Relaxed structures: Pnma PbBi2S4(001) on Pm-3m BaSnO3(110)

1 cell of PbBi2S4(001) on 2 of BaSnO3(110), with [010] along [001]; the film is strained by +1.0% and −0.8% in the plane and −0.1% along its normal. The learned potential PET-MAD placed the film on the substrate, for up to three pairs of terminations. DFT then relaxed up to 6 Å on each side of the interface, with the rest of the substrate held and the rest of the film rigid, and the same atoms of each slab alone.

The interface (14 Ba, 16 Bi, 42 O, 8 Pb, 32 S and 14 Sn atoms), relaxed in r2SCAN+rVV10:
126
Lattice="4.1233 0 0 0 11.6624 0 0 0 64" pbc="T T F"
O 2.063 4.471 7.388
O 2.063 10.302 7.388
Ba 0.001 5.684 8.397
Ba 0.001 11.515 8.397
O 0.001 2.621 8.541
O 0.001 8.452 8.541
Sn 2.063 2.974 8.638
Sn 2.063 8.805 8.638
O 2.062 1.304 9.836
O 2.062 7.136 9.836
O 2.058 4.23 10.209
O 2.058 10.061 10.209
O 4.123 0.017 11.468
Ba 4.121 2.889 11.518
Sn 2.061 5.826 11.472
O 4.123 5.848 11.468
Ba 4.121 8.72 11.518
Sn 2.061 11.657 11.472
O 2.062 1.458 12.941
O 2.062 4.373 12.941
O 2.062 7.289 12.941
O 2.062 10.205 12.941
Ba 0 0 14.399
O 0 2.916 14.399
Sn 2.062 2.916 14.399
Ba 0 5.831 14.399
O 0 8.747 14.399
Sn 2.062 8.747 14.399
O 2.062 1.458 15.856
O 2.062 4.373 15.856
O 2.062 7.289 15.856
O 2.062 10.205 15.856
O 0 0 17.314
Sn 2.062 0 17.314
Ba 0 2.916 17.314
O 0 5.831 17.314
Sn 2.062 5.831 17.314
Ba 0 8.747 17.314
O 2.062 1.458 18.772
O 2.062 4.373 18.772
O 2.062 7.289 18.772
O 2.062 10.205 18.772
Ba 0 0 20.23
O 0 2.916 20.23
Sn 2.062 2.916 20.23
Ba 0 5.831 20.23
O 0 8.747 20.23
Sn 2.062 8.747 20.23
O 2.062 1.458 21.688
O 2.062 4.373 21.688
O 2.062 7.289 21.688
O 2.062 10.205 21.688
O 0 0.024 23.114
Ba 0 2.926 23.072
Sn 2.062 11.63 23.121
O 0 5.84 23.155
Sn 2.062 5.863 23.174
Ba 0 8.719 23.188
O 2.062 10.114 24.488
O 2.062 4.368 24.556
O 2.062 1.348 24.667
O 2.062 7.179 24.785
O 0 2.799 25.85
Sn 2.062 2.912 25.9
O 0 8.699 25.975
Ba 0 11.583 25.988
Sn 2.062 8.813 26.128
Ba 0.001 5.754 26.266
O 2.062 10.528 27.214
O 2.062 4.075 27.477
S 2.063 7.405 28.26
S 0.003 1.236 28.934
Pb 2.064 10.989 29.394
Bi 2.062 3.257 29.512
S 0.002 4.821 30.062
Bi 0.004 7.431 30.227
S 0.004 10.125 31.586
S 2.064 6.701 31.993
S 2.064 2.985 32.634
Bi 0.002 1.354 33.303
Bi 2.066 9.156 33.273
Pb 0.003 5.49 33.951
S 2.064 11.454 34.666
S 0.004 8.188 34.833
S 0 2.357 35.904
S 2.065 5.618 36.074
Pb 0.004 11.321 36.781
Bi 2.06 3.347 37.424
Bi 0 7.208 37.559
S 2.063 9.013 37.674
S 2.064 0.67 38.822
S 4.122 4.438 39.171
S 0.002 7.752 40.316
Bi 2.061 9.553 40.429
Bi 4.121 1.749 40.571
Pb 2.06 5.446 41.216
S 4.122 11.142 41.921
S 2.059 2.747 42.089
S 2.062 8.574 43.156
S 4.121 5.309 43.325
Pb 2.058 11.27 44.038
Bi 0.003 7.582 44.674
Bi 2.062 3.721 44.813
S 0 1.917 44.934
S 0 10.258 46.081
S 2.064 6.5 46.428
S 2.061 3.179 47.572
Bi 0.001 1.378 47.693
Bi 2.065 9.183 47.832
Pb 0.003 5.49 48.465
S 2.064 11.454 49.18
S 0.004 8.188 49.348
S 0 2.357 50.419
S 2.065 5.618 50.589
Pb 0.004 11.321 51.295
Bi 2.059 3.357 51.844
Bi 0.004 7.291 52.247
S 2.065 9.04 52.165
S 2.063 0.615 53.31
S 4.122 4.561 53.645
S 0.003 7.83 54.912
Bi 2.064 9.915 54.874
Bi 0.001 1.765 55.226
Pb 2.064 5.381 55.41
S 0.001 11.111 56.375
S 2.063 2.851 56.618

The strained slab of Pnma PbBi2S4(001) alone (16 Bi, 8 Pb and 32 S atoms), relaxed in r2SCAN+rVV10:
56
Lattice="4.1233 0 0 0 11.6624 0 0 0 43.2" pbc="T T F"
S 2.068 8.63 7.621
S 0.006 5.209 7.864
Pb 2.068 11.164 8.82
Bi 0.006 7.534 8.998
S 0.006 1.929 9.316
Bi 2.067 4.013 9.364
S 0.006 10.329 10.587
S 2.068 6.388 10.921
Bi 0.005 1.385 12.011
S 2.067 3.152 12.072
Bi 2.069 9.123 12.383
Pb 0.006 5.426 12.924
S 2.067 11.391 13.639
S 0.008 8.125 13.806
S 0.003 2.294 14.877
S 2.068 5.554 15.048
Pb 0.007 11.258 15.754
Bi 2.063 3.284 16.398
Bi 0.003 7.144 16.532
S 2.066 8.95 16.647
S 2.067 0.606 17.795
S 0.002 4.375 18.144
S 0.005 7.688 19.29
Bi 2.064 9.489 19.402
Bi 0.001 1.686 19.545
Pb 2.063 5.383 20.19
S 0.002 11.078 20.895
S 2.062 2.683 21.063
S 2.066 8.51 22.129
S 0.001 5.246 22.298
Pb 2.062 11.207 23.011
Bi 0.006 7.519 23.648
Bi 2.065 3.658 23.786
S 0.003 1.854 23.907
S 0.003 10.195 25.055
S 2.067 6.436 25.402
S 2.064 3.115 26.546
Bi 0.004 1.315 26.666
Bi 2.068 9.12 26.806
Pb 0.006 5.426 27.439
S 2.067 11.391 28.154
S 0.008 8.125 28.321
S 0.003 2.294 29.392
S 2.068 5.554 29.562
Pb 0.007 11.258 30.269
Bi 2.062 3.294 30.817
S 2.068 8.976 31.138
Bi 0.007 7.228 31.221
S 2.066 0.552 32.283
S 0.002 4.498 32.618
Bi 2.067 9.852 33.848
S 0.006 7.767 33.885
Bi 0.004 1.702 34.199
Pb 2.067 5.318 34.383
S 0.004 11.048 35.348
S 2.066 2.788 35.591
